Relaxed structures from a DFT study of these cases:
- H2 adsorbed on methylated amorphous SiO2 (a model of SiOCH), with 2.8 Si-CH3 and 1.4 OH per nm², carrying the product of O-H* + Ru(C6H6)(chd) → O-Ru(C6H6)(chd·H)*
- the reaction Ru(C6H6)(chd·H)* + H2 → Ru(chd·H)(H2)* + C6H6 (with further changes of bonds) on methylated amorphous SiO2 (a model of SiOCH), with 2.8 Si-CH3 and 1.4 OH per nm², carrying the product of O-H* + Ru(C6H6)(chd) → O-Ru(C6H6)(chd·H)*
- the reaction Ru(C6H6)(chd·H)* + H2 → RuH(C6H6)(chd·H)* + H* (with that H on an atom that held the fragment) on methylated amorphous SiO2 (a model of SiOCH), with 2.8 Si-CH3 and 1.4 OH per nm², carrying the product of O-H* + Ru(C6H6)(chd) → O-Ru(C6H6)(chd·H)*
- the reaction Ru(C6H6)(chd·H)* + H2 → RuH(C6H6)* + chd·H2 on methylated amorphous SiO2 (a model of SiOCH), with 2.8 Si-CH3 and 1.4 OH per nm², carrying the product of O-H* + Ru(C6H6)(chd) → O-Ru(C6H6)(chd·H)*

They can include metastable forms and reference structures, such as a clean host or a free molecule. Learned potentials proposed many of the starting structures, and made any amorphous part.

A slab (C16H36O56RuSi29), relaxed in r2SCAN+rVV10 with the first 34 atoms held:
138
Lattice="12.0481 0 0 -0.1842 12.0409 0 0 0 30" pbc="T T F"
H 6.495 8.504 6
H 1.397 2.37 6.221
H 5.891 4.253 6.189
H 11.44 11.547 6.236
O 0.269 11.59 6.618
O 0.771 2.226 6.933
O 8.161 3.645 7.092
H 10.634 4.226 7.212
Si 6.606 3.958 7.436
Si 6.571 8.685 7.449
Si 0.771 0.764 7.654
O 7.192 10.182 7.744
H 2.94 4.14 7.884
Si 9.444 3.98 8.027
O 5.941 2.668 8.148
O 7.549 7.546 8.092
O 5.076 8.57 8.086
O 2.237 0.405 8.21
O 6.488 5.182 8.481
O 9.145 0.083 8.704
O 11.695 0.874 8.784
O 9.067 5.368 8.81
O 3.884 10.753 8.875
O 9.703 2.679 8.951
Si 7.654 6.183 8.968
Si 7.948 10.878 9
Si 3.326 0.06 9.346
Si 10.2 1.178 9.301
Si 4.285 9.267 9.312
O 8.806 9.659 9.647
O 2.968 8.441 9.835
O 6.863 11.426 10.101
O 5.329 9.28 10.562
O 2.308 11.819 10.685
Si 3.019 4.294 9.333
O 3.024 5.891 9.456
O 4.477 1.161 9.663
Si 5.374 2.511 9.675
O 4.386 3.74 9.994
O 1.803 3.611 10.166
O 7.298 6.468 10.51
Si 2.855 7.018 10.568
O 6.544 2.624 10.819
O 10.321 1.078 10.906
Si 9.193 9.483 11.216
O 1.411 6.788 11.27
O 10.662 10.05 11.484
O 11.729 3.226 11.559
O 4.136 7.024 11.576
Si 1.296 3.311 11.678
O 9.018 7.965 11.722
Si 7.084 11.464 11.713
O 9.054 3.133 11.908
Si 7.671 7.089 11.943
Si 4.968 8.393 11.912
Si 10.477 2.292 11.971
Si 2.004 0.301 12.127
O 7.937 0.833 12.064
Si 7.587 2.399 12.051
O 8.147 10.33 12.099
O 1.993 1.936 12.224
O 0.305 11.865 12.319
O 6.406 7.958 12.514
O 1.655 4.58 12.659
Si 1.134 6.129 12.73
O 5.842 11.285 12.736
Si 11.428 10.636 12.781
O 3.981 9.23 12.874
O 7.977 5.944 13.015
O 0.311 9.385 13.225
O 2.737 11.595 13.234
O 11.655 6.181 13.287
O 10.783 1.794 13.46
O 7.074 2.728 13.556
O 1.901 7.167 13.737
H 9.226 3.885 13.771
Si 3.347 10.271 13.944
O 10.419 11.23 13.906
Si 1.122 8.5 14.304
Si 5.95 11.234 14.397
H 7.054 9.091 14.498
Si 10.393 0.692 14.609
O 9.164 4.304 14.641
Si 8.471 5.78 14.557
H 8.243 10.366 14.719
O 8.795 0.978 14.838
Si 7.41 1.829 14.917
Si 11.25 6.535 14.859
O 9.659 6.858 14.906
O 2.26 9.49 14.877
O 4.513 10.715 14.947
O 6.249 0.692 14.97
C 7.233 10.055 14.975
H 1.362 0.687 15.25
O 0.002 7.911 15.32
H 6.214 5.444 15.434
H 11.476 4.222 15.586
H 3.052 0.531 15.71
C 7.072 6.056 15.714
H 6.768 7.104 15.668
H 2.129 2.915 15.755
O 11.246 0.849 15.92
H 0.84 5.188 16.05
C 11.798 5.188 15.97
H 9.944 9.688 16.037
C 2.057 0.782 16.087
H 7.147 9.922 16.056
C 7.258 2.752 16.499
H 6.329 3.322 16.537
C 2.07 2.222 16.599
H 8.098 3.414 16.684
H 7.34 5.831 16.747
H -0.02 2.683 16.858
H 8.527 11.562 16.891
H 11.391 5.302 16.976
C 10.094 10.071 17.036
H 1.994 10.863 17.115
H 2.98 2.36 17.196
C 1.535 11.844 17.188
H 7.216 2.006 17.298
H 11.774 8.781 17.443
C 0.866 2.554 17.477
C 9.269 11.122 17.543
Ru 11.42 11.776 17.674
C 11.139 9.565 17.831
H 1.034 3.502 18.001
C 1.43 0.304 18.484
C 0.631 1.478 18.503
H 10.151 2.868 18.483
C 9.477 11.686 18.807
H 9.811 3.388 18.894
C 11.388 10.143 19.099
H 9.043 0.459 19.16
H 1.477 11.79 19.387
H 0.246 1.799 19.468
C 10.601 11.235 19.563
H 0.185 9.805 19.686
H 10.847 11.71 20.505

A slab (C16H36O56RuSi29), relaxed in r2SCAN+rVV10 with the first 34 atoms held:
138
Lattice="12.0481 0 0 -0.1842 12.0409 0 0 0 30" pbc="T T F"
H 6.495 8.504 6
H 1.397 2.37 6.221
H 5.891 4.253 6.189
H 11.44 11.547 6.236
O 0.269 11.59 6.618
O 0.771 2.226 6.933
O 8.161 3.645 7.092
H 10.634 4.226 7.212
Si 6.606 3.958 7.436
Si 6.571 8.685 7.449
Si 0.771 0.764 7.654
O 7.192 10.182 7.744
H 2.94 4.14 7.884
Si 9.444 3.98 8.027
O 5.941 2.668 8.148
O 7.549 7.546 8.092
O 5.076 8.57 8.086
O 2.237 0.405 8.21
O 6.488 5.182 8.481
O 9.145 0.083 8.704
O 11.695 0.874 8.784
O 9.067 5.368 8.81
O 3.884 10.753 8.875
O 9.703 2.679 8.951
Si 7.654 6.183 8.968
Si 7.948 10.878 9
Si 3.326 0.06 9.346
Si 10.2 1.178 9.301
Si 4.285 9.267 9.312
O 8.806 9.659 9.647
O 2.968 8.441 9.835
O 6.863 11.426 10.101
O 5.329 9.28 10.562
O 2.308 11.819 10.685
Si 3.019 4.293 9.333
O 3.024 5.89 9.456
O 4.477 1.161 9.663
Si 5.375 2.511 9.675
O 4.387 3.739 9.994
O 1.804 3.61 10.166
O 7.299 6.468 10.51
Si 2.854 7.018 10.568
O 6.545 2.622 10.817
O 10.32 1.079 10.906
Si 9.193 9.484 11.216
O 1.41 6.787 11.269
O 10.66 10.053 11.487
O 11.73 3.225 11.559
O 4.136 7.023 11.575
Si 1.297 3.31 11.679
O 9.019 7.965 11.721
Si 7.083 11.463 11.713
O 9.054 3.133 11.907
Si 7.672 7.089 11.943
Si 4.969 8.391 11.911
Si 10.476 2.292 11.972
Si 7.587 2.398 12.05
Si 2.004 0.3 12.128
O 7.936 0.832 12.066
O 8.145 10.329 12.1
O 1.994 1.935 12.225
O 0.305 11.866 12.323
O 6.407 7.958 12.514
O 1.655 4.58 12.659
Si 1.135 6.129 12.729
O 5.841 11.28 12.734
Si 11.424 10.64 12.785
O 3.98 9.227 12.873
O 7.979 5.945 13.016
O 0.305 9.388 13.23
O 2.739 11.594 13.233
O 11.655 6.18 13.288
O 10.781 1.796 13.462
O 7.071 2.73 13.554
O 1.9 7.169 13.736
H 9.224 3.883 13.776
Si 3.348 10.268 13.943
O 10.414 11.236 13.91
Si 1.121 8.501 14.305
Si 5.95 11.231 14.395
H 7.063 9.091 14.5
Si 10.392 0.698 14.615
O 9.161 4.303 14.645
Si 8.47 5.78 14.558
H 8.246 10.373 14.72
O 8.795 0.991 14.851
Si 7.403 1.833 14.917
Si 11.251 6.531 14.86
O 9.661 6.856 14.908
O 2.26 9.489 14.876
O 4.515 10.71 14.945
O 6.25 0.689 14.964
C 7.237 10.057 14.975
H 1.369 0.68 15.25
O 0.004 7.908 15.322
H 6.213 5.448 15.437
H 11.473 4.219 15.591
H 3.059 0.513 15.709
C 7.071 6.061 15.714
H 6.767 7.109 15.665
H 2.155 2.904 15.752
O 11.25 0.85 15.924
H 0.843 5.182 16.044
C 11.801 5.185 15.97
H 9.931 9.697 16.041
C 2.066 0.772 16.086
H 7.15 9.927 16.056
C 7.216 2.764 16.49
H 6.269 3.305 16.513
C 2.09 2.212 16.596
H 8.033 3.453 16.676
H 7.34 5.838 16.748
H 0.003 2.686 16.85
H 8.521 11.568 16.918
H 11.399 5.303 16.979
C 10.091 10.075 17.041
H 1.995 10.854 17.119
H 3 2.344 17.194
C 1.54 11.838 17.189
H 7.19 2.027 17.297
H 11.767 8.775 17.427
C 0.886 2.552 17.472
C 9.272 11.125 17.56
Ru 11.428 11.776 17.676
C 11.139 9.561 17.823
H 1.059 3.499 17.995
H 10.125 2.698 18.244
C 1.437 0.302 18.484
C 0.642 1.478 18.498
H 9.758 3.266 18.557
C 9.491 11.68 18.825
C 11.405 10.136 19.089
H 9.058 0.448 19.19
H 1.482 11.79 19.389
H 0.255 1.803 19.461
C 10.624 11.228 19.566
H 0.207 9.793 19.666
H 10.881 11.697 20.508

A slab (C10H30O56RuSi29), relaxed in r2SCAN+rVV10 with the first 34 atoms held:
126
Lattice="12.0481 0 0 -0.1842 12.0409 0 0 0 30" pbc="T T F"
H 6.495 8.504 6
H 1.397 2.37 6.221
H 5.891 4.253 6.189
H 11.44 11.547 6.236
O 0.269 11.59 6.618
O 0.771 2.226 6.933
O 8.161 3.645 7.092
H 10.634 4.226 7.212
Si 6.606 3.958 7.436
Si 6.571 8.685 7.449
Si 0.771 0.764 7.654
O 7.192 10.182 7.744
H 2.94 4.14 7.884
Si 9.444 3.98 8.027
O 5.941 2.668 8.148
O 7.549 7.546 8.092
O 5.076 8.57 8.086
O 2.237 0.405 8.21
O 6.488 5.182 8.481
O 9.145 0.083 8.704
O 11.695 0.874 8.784
O 9.067 5.368 8.81
O 3.884 10.753 8.875
O 9.703 2.679 8.951
Si 7.654 6.183 8.968
Si 7.948 10.878 9
Si 3.326 0.06 9.346
Si 10.2 1.178 9.301
Si 4.285 9.267 9.312
O 8.806 9.659 9.647
O 2.968 8.441 9.835
O 6.863 11.426 10.101
O 5.329 9.28 10.562
O 2.308 11.819 10.685
Si 3.016 4.298 9.333
O 3.015 5.893 9.467
O 4.473 1.164 9.664
Si 5.37 2.514 9.672
O 4.385 3.744 9.991
O 1.806 3.607 10.166
O 7.302 6.469 10.513
Si 2.853 7.023 10.58
O 6.54 2.631 10.811
O 10.323 1.083 10.904
Si 9.204 9.484 11.212
O 1.412 6.79 11.292
O 11.729 3.244 11.55
O 10.681 10.033 11.47
O 4.138 7.03 11.584
Si 1.296 3.315 11.678
O 9.024 7.968 11.717
Si 7.092 11.467 11.715
O 9.048 3.148 11.881
Si 7.679 7.093 11.946
Si 4.975 8.398 11.917
Si 10.471 2.313 11.95
Si 7.583 2.413 12.04
Si 2.001 0.295 12.126
O 7.929 0.846 12.062
O 8.169 10.344 12.094
O 1.98 1.932 12.226
O 0.31 11.849 12.331
O 6.413 7.963 12.518
O 1.669 4.576 12.664
O 5.86 11.27 12.746
Si 1.147 6.128 12.755
Si 11.42 10.623 12.781
O 3.982 9.239 12.874
O 8.004 5.953 13.018
O 2.737 11.608 13.247
O 11.68 6.154 13.345
O 0.287 9.377 13.266
O 10.768 1.812 13.439
O 7.072 2.762 13.541
O 1.917 7.177 13.749
H 9.233 3.879 13.772
Si 3.359 10.278 13.949
O 10.377 11.239 13.862
Si 1.123 8.497 14.334
Si 5.963 11.259 14.411
Si 10.353 0.691 14.555
O 9.171 4.293 14.644
Si 8.487 5.775 14.563
H 7.057 9.127 14.725
H 8.272 10.398 14.708
O 8.776 1.008 14.825
O 6.215 0.741 14.934
H 1.918 1.212 14.858
Si 7.393 1.86 14.905
Si 11.273 6.52 14.918
O 9.681 6.831 14.945
O 2.263 9.505 14.881
O 4.525 10.723 14.95
C 7.273 10.145 15.052
H 6.201 5.47 15.365
O 0.035 7.89 15.368
H 2.478 3.513 15.55
H 3.949 2.579 15.693
H 11.48 4.198 15.686
C 7.064 6.052 15.692
H 6.785 7.107 15.665
O 11.217 0.769 15.862
C 2.182 1.434 15.884
C 11.816 5.17 16.043
C 2.946 2.707 16.119
H 0.86 5.169 16.104
H 7.259 10.167 16.144
C 7.242 2.775 16.492
H 6.343 3.391 16.52
H 1.907 11.372 16.465
H 8.107 3.398 16.703
H 7.291 5.794 16.727
C 2.247 0.358 16.779
H 0.588 2.882 17.098
H 11.431 5.318 17.055
Ru 0.457 1.363 17.276
H 7.15 2.021 17.279
C 3.015 3.049 17.617
H 2.667 4.07 17.792
H 4.05 3.01 17.977
H 11.004 1.601 18.141
C 2.235 0.701 18.184
C 2.184 2.089 18.445
H 11.659 1.854 18.666
H 1.981 11.978 18.948
H 2.013 2.39 19.473

A slab (C16H34O56RuSi29), relaxed in r2SCAN+rVV10 with the first 34 atoms held:
136
Lattice="12.0481 0 0 -0.1842 12.0409 0 0 0 30" pbc="T T F"
H 6.495 8.504 6
H 1.397 2.37 6.221
H 5.891 4.253 6.189
H 11.44 11.547 6.236
O 0.269 11.59 6.618
O 0.771 2.226 6.933
O 8.161 3.645 7.092
H 10.634 4.226 7.212
Si 6.606 3.958 7.436
Si 6.571 8.685 7.449
Si 0.771 0.764 7.654
O 7.192 10.182 7.744
H 2.94 4.14 7.884
Si 9.444 3.98 8.027
O 5.941 2.668 8.148
O 7.549 7.546 8.092
O 5.076 8.57 8.086
O 2.237 0.405 8.21
O 6.488 5.182 8.481
O 9.145 0.083 8.704
O 11.695 0.874 8.784
O 9.067 5.368 8.81
O 3.884 10.753 8.875
O 9.703 2.679 8.951
Si 7.654 6.183 8.968
Si 7.948 10.878 9
Si 3.326 0.06 9.346
Si 10.2 1.178 9.301
Si 4.285 9.267 9.312
O 8.806 9.659 9.647
O 2.968 8.441 9.835
O 6.863 11.426 10.101
O 5.329 9.28 10.562
O 2.308 11.819 10.685
Si 3.019 4.294 9.333
O 3.027 5.891 9.457
O 4.478 1.161 9.663
Si 5.375 2.511 9.676
O 4.386 3.739 9.994
O 1.802 3.613 10.166
O 7.297 6.468 10.51
Si 2.855 7.018 10.569
O 6.544 2.625 10.821
O 10.321 1.077 10.906
Si 9.193 9.482 11.215
O 1.411 6.788 11.27
O 10.664 10.044 11.479
O 11.729 3.224 11.562
O 4.135 7.026 11.578
Si 1.296 3.311 11.678
O 9.017 7.964 11.722
Si 7.084 11.464 11.714
O 9.056 3.132 11.911
Si 7.669 7.089 11.943
Si 4.967 8.394 11.913
Si 10.478 2.288 11.973
Si 2.002 0.301 12.126
O 7.938 0.834 12.061
Si 7.588 2.399 12.052
O 8.148 10.331 12.099
O 1.993 1.936 12.222
O 0.304 11.864 12.314
O 6.405 7.959 12.514
O 1.655 4.58 12.659
Si 1.135 6.129 12.729
O 5.843 11.288 12.738
Si 11.432 10.631 12.774
O 3.982 9.234 12.875
O 7.973 5.942 13.014
O 0.322 9.384 13.213
O 2.733 11.597 13.236
O 11.654 6.182 13.283
O 10.784 1.785 13.461
O 7.078 2.724 13.56
O 1.902 7.165 13.738
H 9.227 3.886 13.767
Si 3.345 10.274 13.946
O 10.422 11.218 13.901
Si 1.124 8.5 14.3
Si 5.948 11.236 14.4
H 7.041 9.089 14.498
Si 10.395 0.678 14.606
O 9.168 4.305 14.637
Si 8.47 5.779 14.555
H 8.238 10.356 14.72
O 8.795 0.96 14.83
Si 7.418 1.823 14.918
Si 11.248 6.538 14.854
O 9.657 6.859 14.902
O 2.26 9.49 14.877
O 4.509 10.721 14.948
O 6.249 0.694 14.976
C 7.226 10.051 14.976
H 1.356 0.683 15.26
O -0.002 7.917 15.312
H 6.211 5.45 15.43
H 11.497 4.226 15.576
H 3.044 0.56 15.735
C 7.074 6.053 15.715
H 6.776 7.103 15.679
H 2.069 2.928 15.759
O 11.242 0.83 15.919
C 11.8 5.195 15.967
H 9.941 9.672 16.034
C 2.041 0.796 16.102
H 0.84 5.21 16.064
H 7.14 9.918 16.057
C 7.297 2.742 16.506
H 6.402 3.364 16.547
C 2.023 2.239 16.607
H 8.172 3.355 16.7
H 7.342 5.816 16.745
H 11.973 2.678 16.872
H 8.52 11.54 16.892
H 11.375 5.301 16.968
C 10.091 10.053 17.034
H 2 10.881 17.137
H 2.93 2.398 17.202
C 1.527 11.857 17.204
H 7.209 1.992 17.297
H 11.774 8.766 17.436
C 0.815 2.556 17.486
C 9.264 11.101 17.544
Ru 11.411 11.763 17.676
C 11.137 9.548 17.825
H 0.977 3.503 18.012
C 1.407 0.315 18.497
C 0.59 1.476 18.509
C 9.47 11.662 18.808
C 11.387 10.125 19.094
H 9.033 0.431 19.164
H 1.455 11.804 19.402
H 0.191 1.793 19.47
C 10.596 11.212 19.562
H 0.187 9.79 19.679
H 10.842 11.685 20.506

A slab (C10H26O56RuSi29), relaxed in r2SCAN+rVV10 with the first 34 atoms held:
122
Lattice="12.0481 0 0 -0.1842 12.0409 0 0 0 30" pbc="T T F"
H 6.495 8.504 6
H 1.397 2.37 6.221
H 5.891 4.253 6.189
H 11.44 11.547 6.236
O 0.269 11.59 6.618
O 0.771 2.226 6.933
O 8.161 3.645 7.092
H 10.634 4.226 7.212
Si 6.606 3.958 7.436
Si 6.571 8.685 7.449
Si 0.771 0.764 7.654
O 7.192 10.182 7.744
H 2.94 4.14 7.884
Si 9.444 3.98 8.027
O 5.941 2.668 8.148
O 7.549 7.546 8.092
O 5.076 8.57 8.086
O 2.237 0.405 8.21
O 6.488 5.182 8.481
O 9.145 0.083 8.704
O 11.695 0.874 8.784
O 9.067 5.368 8.81
O 3.884 10.753 8.875
O 9.703 2.679 8.951
Si 7.654 6.183 8.968
Si 7.948 10.878 9
Si 3.326 0.06 9.346
Si 10.2 1.178 9.301
Si 4.285 9.267 9.312
O 8.806 9.659 9.647
O 2.968 8.441 9.835
O 6.863 11.426 10.101
O 5.329 9.28 10.562
O 2.308 11.819 10.685
Si 3.016 4.297 9.33
O 3.013 5.892 9.467
O 4.474 1.163 9.662
Si 5.369 2.514 9.672
O 4.385 3.745 9.99
O 1.802 3.597 10.147
O 7.305 6.462 10.516
Si 2.847 7.022 10.577
O 6.534 2.629 10.816
O 10.323 1.085 10.902
Si 9.196 9.485 11.216
O 1.403 6.791 11.283
O 11.725 3.258 11.531
O 10.669 10.037 11.491
O 4.13 7.033 11.584
Si 1.295 3.311 11.661
O 9.017 7.969 11.72
Si 7.089 11.47 11.714
Si 10.469 2.327 11.93
O 9.042 3.155 11.873
Si 7.674 7.092 11.95
Si 4.965 8.4 11.917
Si 7.582 2.41 12.041
Si 2.001 0.295 12.131
O 7.937 0.846 12.054
O 8.16 10.344 12.101
O 1.968 1.928 12.21
O 0.312 11.832 12.325
O 6.405 7.96 12.516
O 1.683 4.572 12.637
Si 1.154 6.116 12.743
O 5.856 11.285 12.745
Si 11.43 10.614 12.794
O 3.979 9.249 12.872
O 8.004 5.968 13.037
O 0.276 9.353 13.276
O 2.73 11.614 13.26
O 10.771 1.814 13.41
O 11.695 6.126 13.351
O 7.08 2.743 13.549
H 9.227 3.887 13.743
O 1.93 7.165 13.733
O 10.423 11.24 13.911
Si 3.348 10.281 13.956
Si 1.135 8.474 14.328
Si 5.955 11.25 14.408
Si 10.365 0.718 14.537
O 9.183 4.286 14.622
Si 8.507 5.772 14.574
H 7.1 9.121 14.563
O 8.785 0.977 14.815
H 8.264 10.422 14.79
Si 7.407 1.845 14.913
Si 11.304 6.468 14.932
O 2.26 9.492 14.882
O 6.239 0.717 14.961
O 9.715 6.813 14.964
C 7.252 10.099 15.022
O 4.522 10.719 14.952
H 6.24 5.457 15.439
O 0.063 7.851 15.375
C 7.107 6.051 15.73
H 6.818 7.104 15.693
O 11.234 0.963 15.84
H 11.448 4.152 15.768
H 0.889 5.067 16.067
C 11.845 5.123 16.061
H 7.139 9.987 16.103
C 7.298 2.756 16.503
H 9.93 9.565 16.455
H 6.399 3.37 16.558
H 8.172 3.372 16.693
H 7.368 5.811 16.761
H 11.525 5.329 17.085
H 0.233 9.394 17.201
H 7.227 2 17.29
C 10.261 10.083 17.347
H 8.413 11.222 17.615
Ru 11.226 0.217 17.655
C 11.576 9.988 17.766
C 9.4 11.02 18.014
H 11.145 1.744 18.14
C -0.018 10.795 18.863
H 1.038 10.814 19.103
C 9.788 11.637 19.245
C 11.122 11.506 19.687
H 9.284 0.254 19.759
H 11.661 0.017 20.546

A slab (C10H26O56RuSi29), relaxed in r2SCAN+rVV10 with the first 34 atoms held:
122
Lattice="12.0481 0 0 -0.1842 12.0409 0 0 0 30" pbc="T T F"
H 6.495 8.504 6
H 1.397 2.37 6.221
H 5.891 4.253 6.189
H 11.44 11.547 6.236
O 0.269 11.59 6.618
O 0.771 2.226 6.933
O 8.161 3.645 7.092
H 10.634 4.226 7.212
Si 6.606 3.958 7.436
Si 6.571 8.685 7.449
Si 0.771 0.764 7.654
O 7.192 10.182 7.744
H 2.94 4.14 7.884
Si 9.444 3.98 8.027
O 5.941 2.668 8.148
O 7.549 7.546 8.092
O 5.076 8.57 8.086
O 2.237 0.405 8.21
O 6.488 5.182 8.481
O 9.145 0.083 8.704
O 11.695 0.874 8.784
O 9.067 5.368 8.81
O 3.884 10.753 8.875
O 9.703 2.679 8.951
Si 7.654 6.183 8.968
Si 7.948 10.878 9
Si 3.326 0.06 9.346
Si 10.2 1.178 9.301
Si 4.285 9.267 9.312
O 8.806 9.659 9.647
O 2.968 8.441 9.835
O 6.863 11.426 10.101
O 5.329 9.28 10.562
O 2.308 11.819 10.685
Si 3.01 4.301 9.33
O 3.021 5.897 9.461
O 4.476 1.161 9.661
Si 5.365 2.515 9.67
O 4.375 3.74 9.991
O 1.787 3.625 10.152
O 7.307 6.465 10.516
Si 2.852 7.022 10.576
O 6.53 2.632 10.815
O 10.32 1.085 10.903
Si 9.206 9.486 11.212
O 1.41 6.793 11.285
O 10.682 10.035 11.477
O 11.726 3.249 11.554
O 4.137 7.03 11.582
Si 1.295 3.32 11.668
O 9.024 7.971 11.72
Si 7.093 11.468 11.714
Si 10.461 2.323 11.938
O 9.038 3.157 11.864
Si 7.681 7.093 11.949
Si 4.974 8.396 11.914
Si 7.579 2.415 12.037
Si 2.004 0.305 12.129
O 7.926 0.849 12.062
O 8.173 10.349 12.096
O 1.993 1.938 12.185
O 0.312 11.852 12.327
O 6.412 7.962 12.518
O 1.678 4.579 12.651
Si 1.153 6.126 12.748
O 5.862 11.265 12.744
Si 11.429 10.627 12.783
O 3.985 9.241 12.872
O 8.007 5.961 13.031
O 2.742 11.616 13.25
O 11.689 6.143 13.347
O 0.287 9.377 13.275
O 10.726 1.818 13.429
O 7.078 2.757 13.545
O 1.922 7.176 13.741
H 9.232 3.873 13.769
Si 3.354 10.281 13.941
O 10.393 11.242 13.875
Si 1.129 8.492 14.334
Si 5.963 11.25 14.406
Si 10.339 0.697 14.542
O 9.172 4.282 14.642
Si 8.5 5.77 14.571
H 7.046 9.115 14.715
H 8.268 10.381 14.717
O 8.766 0.989 14.842
H 1.139 1.807 14.773
O 6.209 0.733 14.931
Si 7.389 1.854 14.908
Si 11.293 6.501 14.922
O 2.27 9.5 14.88
O 4.52 10.725 14.948
O 9.702 6.814 14.959
C 7.265 10.13 15.051
H 6.222 5.468 15.41
O 0.052 7.872 15.373
C 7.091 6.05 15.719
H 6.814 7.106 15.696
H 3.83 1.054 15.806
H 11.424 4.189 15.768
O 11.179 0.812 15.889
H 0.889 5.08 16.01
C 11.847 5.153 16.049
H 7.242 10.145 16.144
Ru 0.967 1.364 16.309
C 7.232 2.764 16.496
H 3.087 3.359 16.482
H 6.327 3.371 16.528
C 3.103 1.194 16.594
H 8.092 3.393 16.706
H 7.339 5.793 16.749
H 2.46 11.124 16.75
C 2.691 2.484 16.98
C 2.42 0.069 17.138
H 11.561 5.378 17.08
H 7.151 2.009 17.282
C 1.606 2.61 17.892
H 1.194 3.593 18.084
C 1.491 0.209 18.222
C 1.089 1.478 18.607
H 0.831 11.371 18.638
H 0.294 1.611 19.328
